Relaxed crystal structures

BaB2C2 (I4/mcm), no spin, relaxed in r2SCAN:
{"group": "I4/mcm", "cell": {"a": 5.424, "c": 9.042}, "sites": [["Ba", "4a", 0, 0, 0.25], ["B", "8h", 0.3597, 0.8597, 0], ["C", "8h", 0.1575, 0.6575, 0]]}

BaB2C2 (I4/mcm), relaxed in r2SCAN:
{"group": "I4/mcm", "cell": {"a": 5.423, "c": 18.088}, "sites": [["Ba", "4a", 0, 0, 0.25], ["Ba", "4c", 0, 0, 0], ["B", "16l", 0.3597, 0.8597, 0.125], ["C", "16l", 0.1574, 0.6574, 0.1251]]}

CaB2C2 (I4/mcm), no spin, relaxed in r2SCAN:
{"group": "I4/mcm", "cell": {"a": 5.343, "c": 14.895}, "sites": [["Ca", "4a", 0, 0, 0.25], ["Ca", "4c", 0, 0, 0], ["B", "16l", 0.3613, 0.8613, 0.1261], ["C", "16l", 0.1595, 0.6595, 0.1261]]}

SrB2C2 (I4/mcm), no spin, relaxed in r2SCAN:
{"group": "I4/mcm", "cell": {"a": 5.393, "c": 16.343}, "sites": [["Sr", "4a", 0, 0, 0.25], ["Sr", "4c", 0, 0, 0], ["B", "16l", 0.3603, 0.8603, 0.1254], ["C", "16l", 0.1583, 0.6583, 0.1254]]}
